Relaxed point defects in TiNb3O6 (R-3)

Each is one defect in a periodic cell, named by the atoms that it adds and removes. Nearby atoms may have rearranged, and its site needn't be the most stable one. Unless it was free, the lattice is the bulk crystal's, which may come from another functional.

Zr in place of one Nb atom (Nb23O48Ti8Zr, charge -1), loosely relaxed in r2SCAN:
80
Lattice="0 9.1495 4.8064 7.9237 -4.5747 4.8064 7.9237 4.5747 -4.8064" pbc="T T T"
O 6.711 3.442 -2.427
O 9.505 4.088 -2.417
O 7.545 6.19 -2.406
Ti 7.928 4.576 -1.527
Nb 10.249 2.457 -1.276
Nb 4.932 3.616 -1.295
Nb 8.62 7.647 -1.294
O 8.879 5.775 -0.153
O 8.509 3.132 -0.113
O 6.387 4.742 -0.133
O 3.014 1.055 0.096
O 10.949 1.067 0.111
O 5.489 2.07 0.098
O 13.429 2.085 0.103
O 3.383 3.716 0.104
O 11.322 3.717 0.11
O 6.976 7.968 0.097
O 9.456 8.952 0.106
O 7.338 10.606 0.092
Zr 7.181 6.147 1.221
Nb 3.278 -0.785 1.287
Nb 11.208 -0.789 1.281
Nb 6.969 3.204 1.294
Nb 14.894 3.235 1.286
Nb 1.645 4.409 1.284
Nb 9.569 4.404 1.285
Nb 10.926 10.103 1.292
Nb 5.607 11.274 1.273
Ti 3.984 2.292 1.528
Ti 11.886 2.289 1.538
Ti 7.944 9.143 1.553
O 6.717 -1.134 2.393
O 9.51 -0.487 2.395
O 4.338 0.673 2.402
O 12.267 0.671 2.405
O 7.553 1.589 2.398
O 2.385 2.771 2.404
O 10.312 2.753 2.416
O 5.161 3.409 2.424
O 13.106 3.413 2.414
O 2.737 5.737 2.398
O 10.687 5.731 2.375
O 5.496 6.373 2.411
O 13.466 6.387 2.386
O 8.321 7.578 2.439
O 3.583 8.472 2.393
O 11.512 8.481 2.406
O 6.343 9.635 2.398
O 9.145 10.296 2.421
Ti 7.93 -0.005 3.273
Ti 3.954 6.859 3.279
Ti 11.864 6.856 3.264
Nb 10.248 -2.131 3.522
Nb 4.928 -0.948 3.518
Nb 8.612 3.067 3.524
Nb 6.283 4.716 3.537
Nb 14.209 4.757 3.511
Nb 0.955 5.917 3.522
Nb 8.876 5.911 3.516
Nb 4.642 9.927 3.511
Nb 12.574 9.935 3.526
O 8.513 -1.443 4.701
O 6.397 0.2 4.7
O 8.874 1.212 4.701
O 4.537 5.428 4.708
O 12.469 5.429 4.687
O 2.414 7.066 4.715
O 10.36 7.066 4.695
O 4.899 8.083 4.701
O 12.836 8.089 4.699
O 6.987 3.341 4.922
O 9.457 4.371 4.913
O 7.339 5.997 4.93
Nb 7.246 1.501 6.09
Nb 10.928 5.52 6.084
Nb 5.604 6.698 6.088
Ti 7.927 4.578 6.338
O 8.301 2.964 7.211
O 6.346 5.057 7.223
O 9.14 5.699 7.219

Zr in place of one Nb atom (Nb23O48Ti8Zr, charge +1), loosely relaxed in r2SCAN:
80
Lattice="0 9.1495 4.8064 7.9237 -4.5747 4.8064 7.9237 4.5747 -4.8064" pbc="T T T"
O 6.712 3.44 -2.404
O 9.507 4.095 -2.396
O 7.532 6.201 -2.358
Ti 7.923 4.556 -1.542
Nb 4.915 3.611 -1.279
Nb 8.627 7.658 -1.289
Nb 10.25 2.461 -1.238
O 8.478 3.191 -0.062
O 6.369 4.744 -0.095
O 8.807 5.79 -0.068
O 3.011 1.037 0.095
O 10.963 1.071 0.121
O 5.487 2.05 0.116
O 13.429 2.09 0.118
O 3.376 3.695 0.11
O 11.312 3.744 0.131
O 6.937 8.012 0.085
O 9.443 8.959 0.119
O 7.352 10.613 0.099
Zr 7.034 6.266 1.11
Nb 3.279 -0.79 1.294
Nb 11.206 -0.791 1.282
Nb 6.913 3.144 1.308
Nb 14.901 3.234 1.287
Nb 1.652 4.415 1.278
Nb 9.599 4.447 1.299
Nb 10.938 10.088 1.292
Nb 5.612 11.274 1.274
Ti 3.933 2.252 1.528
Ti 11.913 2.28 1.553
Ti 7.968 9.194 1.575
O 6.71 -1.137 2.392
O 9.508 -0.506 2.39
O 4.33 0.656 2.412
O 12.26 0.665 2.423
O 7.564 1.579 2.395
O 2.364 2.758 2.407
O 10.326 2.785 2.406
O 5.139 3.334 2.45
O 13.114 3.423 2.423
O 2.757 5.73 2.388
O 10.721 5.734 2.386
O 13.482 6.415 2.37
O 8.237 7.553 2.416
O 3.615 8.456 2.368
O 11.518 8.491 2.416
O 6.349 9.643 2.402
O 5.549 6.328 2.485
O 9.156 10.298 2.452
Ti 7.936 -0.032 3.273
Ti 3.921 6.87 3.295
Ti 11.901 6.879 3.27
Nb 10.243 -2.148 3.519
Nb 4.937 -0.94 3.536
Nb 8.629 3.062 3.502
Nb 6.272 4.638 3.51
Nb 14.202 4.792 3.493
Nb 0.962 5.932 3.518
Nb 8.923 5.923 3.493
Nb 4.652 9.915 3.516
Nb 12.594 9.939 3.531
O 8.518 -1.448 4.703
O 6.408 0.195 4.699
O 8.885 1.211 4.687
O 4.551 5.395 4.716
O 12.483 5.441 4.681
O 2.44 7.056 4.696
O 10.36 7.062 4.688
O 4.896 8.08 4.702
O 12.841 8.094 4.707
O 7.331 5.986 4.848
O 6.992 3.331 4.902
O 9.461 4.377 4.886
Nb 7.261 1.505 6.073
Nb 10.935 5.511 6.072
Nb 5.621 6.692 6.068
Ti 7.934 4.58 6.321
O 8.314 2.969 7.19
O 6.355 5.06 7.205
O 9.146 5.696 7.196

Zr in place of one Nb atom (Nb23O48Ti8Zr, charge +3), loosely relaxed in r2SCAN:
80
Lattice="0 9.1495 4.8064 7.9237 -4.5747 4.8064 7.9237 4.5747 -4.8064" pbc="T T T"
O 6.714 3.425 -2.404
O 9.51 4.082 -2.384
O 7.534 6.198 -2.314
Ti 7.926 4.528 -1.552
Nb 4.913 3.578 -1.271
Nb 8.647 7.651 -1.281
Nb 10.252 2.436 -1.233
O 8.498 3.168 -0.074
O 6.352 4.694 -0.067
O 8.756 5.785 0.034
O 3.03 1.032 0.113
O 10.971 1.063 0.141
O 5.518 2.021 0.124
O 13.432 2.09 0.133
O 3.382 3.681 0.114
O 6.916 8.027 0.064
O 9.444 8.951 0.13
O 7.368 10.588 0.128
O 11.296 3.726 0.154
Zr 6.854 6.3 1.022
Nb 3.282 -0.796 1.307
Nb 11.201 -0.797 1.292
Nb 6.949 3.101 1.3
Nb 14.918 3.225 1.295
Nb 1.665 4.416 1.277
Nb 9.641 4.421 1.267
Nb 10.954 10.069 1.298
Nb 5.616 11.258 1.272
Ti 3.932 2.241 1.538
Ti 11.948 2.249 1.573
Ti 7.968 9.228 1.556
O 13.472 6.413 2.345
O 8.194 7.42 2.313
O 6.705 -1.125 2.403
O 9.511 -0.519 2.392
O 12.271 0.641 2.44
O 4.329 0.66 2.438
O 7.61 1.605 2.409
O 2.381 2.758 2.421
O 10.358 2.807 2.416
O 5.187 3.36 2.408
O 13.132 3.417 2.431
O 2.762 5.723 2.393
O 10.624 5.817 2.358
O 3.623 8.443 2.373
O 11.523 8.487 2.423
O 6.355 9.606 2.409
O 5.527 6.286 2.503
O 9.158 10.25 2.481
Ti 11.92 6.876 3.249
Ti 7.947 -0.054 3.282
Ti 3.896 6.87 3.323
Nb 10.248 -2.165 3.527
Nb 8.68 3.086 3.521
Nb 6.293 4.642 3.524
Nb 14.199 4.801 3.477
Nb 0.973 5.923 3.517
Nb 4.668 9.896 3.523
Nb 4.938 -0.933 3.553
Nb 8.88 6.028 3.562
Nb 12.597 9.932 3.552
O 8.526 -1.443 4.699
O 6.42 0.191 4.703
O 8.898 1.233 4.68
O 4.578 5.381 4.74
O 12.469 5.439 4.663
O 2.442 7.04 4.71
O 10.321 7.07 4.698
O 4.895 8.068 4.715
O 12.82 8.064 4.703
O 7.016 3.355 4.911
O 9.463 4.407 4.86
O 7.347 6.021 4.894
Nb 7.271 1.507 6.058
Nb 10.938 5.488 6.076
Nb 5.62 6.694 6.092
Ti 7.92 4.568 6.367
O 8.322 2.962 7.206
O 6.361 5.059 7.235
O 9.16 5.681 7.2

Zr in place of one Nb atom (Nb23O48Ti8Zr, atomic moments summing to 0.9 μB), loosely relaxed in r2SCAN:
80
Lattice="0 9.1495 4.8064 7.9237 -4.5747 4.8064 7.9237 4.5747 -4.8064" pbc="T T T"
O 6.711 3.442 -2.42
O 9.505 4.088 -2.411
O 7.541 6.196 -2.388
Ti 7.926 4.567 -1.538
Nb 10.25 2.455 -1.264
Nb 4.92 3.61 -1.297
Nb 8.622 7.651 -1.286
O 8.496 3.155 -0.093
O 6.376 4.745 -0.121
O 8.851 5.78 -0.122
O 3.012 1.048 0.096
O 10.951 1.067 0.114
O 5.491 2.067 0.107
O 13.424 2.086 0.109
O 3.381 3.706 0.102
O 11.313 3.729 0.115
O 6.957 7.98 0.095
O 9.449 8.957 0.117
O 7.338 10.605 0.1
Zr 7.122 6.195 1.175
Nb 3.276 -0.788 1.289
Nb 11.202 -0.791 1.284
Nb 6.944 3.19 1.303
Nb 14.893 3.233 1.283
Nb 1.654 4.412 1.279
Nb 9.583 4.419 1.287
Nb 10.933 10.101 1.299
Nb 5.601 11.274 1.281
Ti 3.958 2.276 1.529
Ti 11.896 2.283 1.544
Ti 7.951 9.165 1.564
O 6.712 -1.134 2.393
O 9.504 -0.495 2.393
O 4.332 0.667 2.406
O 12.26 0.668 2.411
O 7.553 1.591 2.402
O 2.374 2.768 2.406
O 10.317 2.77 2.412
O 5.15 3.378 2.435
O 13.106 3.415 2.417
O 2.741 5.736 2.397
O 10.696 5.729 2.381
O 5.511 6.357 2.446
O 13.469 6.394 2.383
O 8.282 7.567 2.433
O 3.592 8.467 2.386
O 11.512 8.483 2.411
O 6.343 9.638 2.402
O 9.145 10.295 2.434
Ti 7.93 -0.015 3.274
Ti 3.936 6.866 3.287
Ti 11.878 6.864 3.268
Nb 10.247 -2.138 3.517
Nb 4.927 -0.949 3.522
Nb 8.623 3.055 3.527
Nb 6.276 4.682 3.521
Nb 14.201 4.765 3.508
Nb 0.953 5.922 3.523
Nb 8.895 5.91 3.505
Nb 4.646 9.922 3.516
Nb 12.578 9.937 3.526
O 8.515 -1.443 4.701
O 6.395 0.196 4.698
O 8.872 1.208 4.7
O 4.542 5.415 4.712
O 12.471 5.433 4.689
O 2.423 7.06 4.709
O 10.355 7.062 4.694
O 4.895 8.082 4.702
O 12.832 8.089 4.704
O 6.985 3.336 4.909
O 9.458 4.375 4.905
O 7.33 5.99 4.89
Nb 7.243 1.504 6.08
Nb 10.93 5.521 6.088
Nb 5.608 6.697 6.083
Ti 7.927 4.577 6.333
O 8.298 2.964 7.203
O 6.346 5.058 7.214
O 9.137 5.697 7.21

Zr in place of one Nb atom (Nb23O48Ti8Zr, charge +2, atomic moments summing to 0.9 μB), loosely relaxed in r2SCAN:
80
Lattice="0 9.1495 4.8064 7.9237 -4.5747 4.8064 7.9237 4.5747 -4.8064" pbc="T T T"
O 6.713 3.44 -2.405
O 9.506 4.093 -2.394
O 7.532 6.203 -2.339
Ti 7.926 4.548 -1.55
Nb 4.914 3.595 -1.279
Nb 8.634 7.657 -1.284
Nb 10.252 2.453 -1.242
O 8.488 3.182 -0.07
O 6.359 4.723 -0.075
O 8.78 5.793 -0.022
O 3.019 1.037 0.104
O 10.965 1.07 0.124
O 5.503 2.038 0.118
O 13.427 2.092 0.123
O 3.378 3.688 0.106
O 11.303 3.739 0.134
O 6.92 8.03 0.064
O 9.442 8.962 0.127
O 7.353 10.604 0.112
Zr 6.934 6.307 1.055
Nb 3.278 -0.791 1.299
Nb 11.198 -0.792 1.282
Nb 6.931 3.122 1.305
Nb 14.905 3.234 1.29
Nb 1.661 4.418 1.275
Nb 9.627 4.432 1.281
Nb 10.948 10.091 1.302
Nb 5.607 11.272 1.276
Ti 3.928 2.249 1.533
Ti 11.929 2.263 1.56
Ti 7.967 9.216 1.567
O 6.707 -1.13 2.395
O 9.507 -0.513 2.388
O 4.328 0.662 2.424
O 12.264 0.654 2.427
O 7.583 1.592 2.405
O 2.37 2.761 2.414
O 10.337 2.79 2.404
O 5.161 3.357 2.418
O 13.118 3.424 2.422
O 2.752 5.731 2.393
O 10.673 5.773 2.377
O 13.472 6.418 2.353
O 8.212 7.499 2.354
O 3.614 8.454 2.371
O 11.518 8.492 2.416
O 6.348 9.633 2.404
O 5.525 6.304 2.485
O 9.152 10.281 2.467
Ti 7.941 -0.045 3.277
Ti 3.904 6.875 3.306
Ti 11.91 6.883 3.261
Nb 10.243 -2.156 3.52
Nb 4.931 -0.94 3.534
Nb 8.654 3.067 3.509
Nb 6.279 4.648 3.518
Nb 14.194 4.803 3.48
Nb 0.959 5.929 3.515
Nb 8.894 5.946 3.509
Nb 4.659 9.908 3.519
Nb 12.593 9.94 3.534
O 8.519 -1.444 4.7
O 6.408 0.19 4.695
O 8.888 1.217 4.687
O 4.56 5.391 4.727
O 12.476 5.444 4.674
O 2.436 7.05 4.702
O 10.337 7.06 4.688
O 4.893 8.076 4.707
O 12.826 8.084 4.703
O 6.996 3.342 4.897
O 9.456 4.389 4.885
O 7.33 6.002 4.864
Nb 7.257 1.51 6.056
Nb 10.935 5.511 6.077
Nb 5.615 6.695 6.082
Ti 7.928 4.575 6.341
O 8.308 2.966 7.196
O 6.355 5.063 7.215
O 9.147 5.689 7.202

One O vacancy (Nb24O47Ti8), relaxed in r2SCAN+U:
79
Lattice="0 9.1615 4.8065 7.9341 -4.5808 4.8065 7.9341 4.5808 -4.8065" pbc="T T T"
O 6.689 3.484 -2.402
O 9.519 4.054 -2.408
O 7.603 6.213 -2.403
Ti 7.939 4.583 -1.534
Nb 10.272 2.441 -1.288
Nb 4.913 3.642 -1.282
Nb 8.62 7.67 -1.279
O 8.543 3.174 -0.088
O 6.405 4.773 -0.089
O 8.851 5.822 -0.082
O 3.038 1.06 0.089
O 10.986 1.063 0.086
O 5.498 2.109 0.086
O 13.435 2.106 0.085
O 3.363 3.713 0.097
O 11.3 3.712 0.089
O 7.006 7.932 0.104
O 9.462 8.969 0.107
O 7.329 10.578 0.097
Nb 3.284 -0.803 1.275
Nb 11.214 -0.786 1.282
Nb 6.986 3.246 1.289
Nb 14.921 3.235 1.282
Nb 1.629 4.433 1.283
Nb 9.565 4.446 1.297
Nb 7.229 6.079 1.297
Nb 10.966 10.108 1.276
Nb 5.603 11.317 1.281
Ti 3.953 2.287 1.536
Ti 11.894 2.299 1.536
Ti 7.932 9.17 1.543
O 6.693 -1.093 2.38
O 9.518 -0.515 2.402
O 4.298 0.652 2.398
O 12.233 0.668 2.405
O 7.606 1.641 2.406
O 2.381 2.818 2.409
O 10.319 2.831 2.416
O 5.219 3.369 2.391
O 13.147 3.393 2.403
O 2.713 5.768 2.397
O 10.652 5.764 2.409
O 5.529 6.336 2.402
O 13.476 6.335 2.406
O 8.242 7.54 2.438
O 3.623 8.515 2.391
O 11.58 8.506 2.393
O 6.351 9.702 2.404
O 9.191 10.266 2.403
Ti 7.931 0.005 3.266
Ti 3.954 6.887 3.254
Ti 11.894 6.873 3.269
Nb 10.266 -2.129 3.522
Nb 4.919 -0.953 3.508
Nb 8.61 3.1 3.527
Nb 6.272 4.723 3.546
Nb 14.228 4.724 3.525
Nb 0.942 5.912 3.525
Nb 8.861 5.94 3.532
Nb 4.656 9.972 3.519
Nb 12.605 9.966 3.508
O 8.536 -1.414 4.709
O 6.399 0.179 4.703
O 8.853 1.238 4.716
O 4.575 5.443 4.708
O 12.502 5.464 4.713
O 2.441 7.053 4.705
O 10.368 7.072 4.708
O 4.89 8.107 4.692
O 12.831 8.115 4.709
O 6.983 3.349 4.9
O 9.427 4.449 4.911
Nb 7.234 1.484 6.092
Nb 10.953 5.55 6.089
Nb 5.638 6.717 6.052
Ti 7.958 4.569 6.345
O 8.247 2.911 7.213
O 6.367 5.151 7.173
O 9.18 5.709 7.205
